Relaxed surfaces of Cu2CdSnS4 (I-42m)

Miller indices refer to the conventional cell with roughly a = 5.6 Å, c = 11.0 Å. A slab's termination, or an adsorbate's site, needn't be the most stable one. Unless it was free, the lattice is the bulk crystal's, which may come from another functional.

A (102) slab (4 Cd, 8 Cu, 16 S and 4 Sn atoms), relaxed in r2SCAN:
32
Lattice="5.5821 0 0 0 15.5904 0 0 0 20.5193" pbc="T T F"
S 1.205 5.839 7.042
S 1.503 2.226 7.209
Sn 5.435 7.948 7.196
S 1.337 13.539 7.339
S 1.448 9.788 7.483
Cd 0.324 0.219 7.814
Cu 0.311 3.987 7.814
Cu 0.333 11.623 7.957
Cu 2.625 1.884 9.117
Cd 2.676 5.843 9.069
S 4.134 3.695 9.194
S 4.099 11.531 9.227
Cu 2.763 9.632 9.303
Sn 2.727 13.556 9.303
S 4.193 7.862 9.385
S 4.008 0.05 9.465
S 1.217 1.749 11.054
S 1.402 9.528 11.134
Sn 5.518 3.834 11.217
Cu 5.554 7.757 11.216
S 1.308 5.859 11.293
S 1.343 13.694 11.325
Cu 5.416 15.506 11.402
Cd 5.467 11.546 11.45
Cu 3.125 5.767 12.562
Cd 3.115 1.581 12.705
Cu 3.102 13.403 12.706
S 4.239 7.602 13.037
S 4.128 3.851 13.181
Sn 2.644 9.442 13.324
S 4.294 15.164 13.31
S 3.996 11.551 13.478

A (102) slab with S added as an adsorbate (4 Cd, 8 Cu, 17 S and 4 Sn atoms), relaxed in r2SCAN with the first 16 atoms held:
33
Lattice="5.5821 0 0 0 15.5904 0 0 0 20.5193" pbc="T T F"
S 1.205 5.839 5.792
Sn 5.435 7.948 5.946
S 1.503 2.226 5.959
S 1.337 13.539 6.089
S 1.448 9.788 6.233
Cd 0.324 0.219 6.564
Cu 0.311 3.987 6.564
Cu 0.333 11.623 6.707
Cd 2.676 5.843 7.819
Cu 2.625 1.884 7.867
S 4.134 3.695 7.944
S 4.099 11.531 7.977
S 4.193 7.862 8.135
Cu 2.763 9.632 8.053
Sn 2.727 13.556 8.053
S 4.008 0.05 8.215
S 1.266 1.804 9.756
S 1.402 9.496 9.883
Cu 5.569 15.488 9.873
Cu 5.556 7.709 9.977
Sn 5.365 3.726 10.059
S 1.217 5.757 10.06
Cd 5.545 11.574 10.164
S 1.504 13.706 10.165
Cu 3.037 5.669 11.362
Cu 3.364 13.509 11.55
S 4.168 7.527 11.734
S 4.483 15.447 11.865
Cd 2.367 1.448 12.05
S 3.903 3.684 11.977
Sn 2.678 9.464 12.062
S 4.104 11.538 12.214
S 0.441 0.145 13.234

A (102) slab (4 Cd, 8 Cu, 16 S and 4 Sn atoms), relaxed in HSE06+D4 with the first 16 atoms held:
32
Lattice="5.5821 0 0 0 15.5904 0 0 0 20.5193" pbc="T T F"
S 1.205 5.839 5.792
Sn 5.435 7.948 5.946
S 1.503 2.226 5.959
S 1.337 13.539 6.089
S 1.448 9.788 6.233
Cd 0.324 0.219 6.564
Cu 0.311 3.987 6.564
Cu 0.333 11.623 6.707
Cd 2.676 5.843 7.819
Cu 2.625 1.884 7.867
S 4.134 3.695 7.944
S 4.099 11.531 7.977
S 4.193 7.862 8.135
Cu 2.763 9.632 8.053
Sn 2.727 13.556 8.053
S 4.008 0.05 8.215
S 1.238 1.761 9.817
Sn 5.517 3.776 9.937
S 1.268 9.492 9.896
S 1.26 5.798 9.963
Cu 5.446 7.618 10.061
Cd 5.572 11.724 10.057
S 1.401 13.746 10.064
Cu 5.37 15.513 10.157
Cu 3.044 5.667 11.284
Sn 3.081 9.51 11.408
Cd 3.113 1.548 11.468
Cu 3.181 13.569 11.457
S 4.173 3.824 11.904
S 4.132 7.507 11.964
S 4.022 11.559 12.087
S 4.397 15.249 12.187
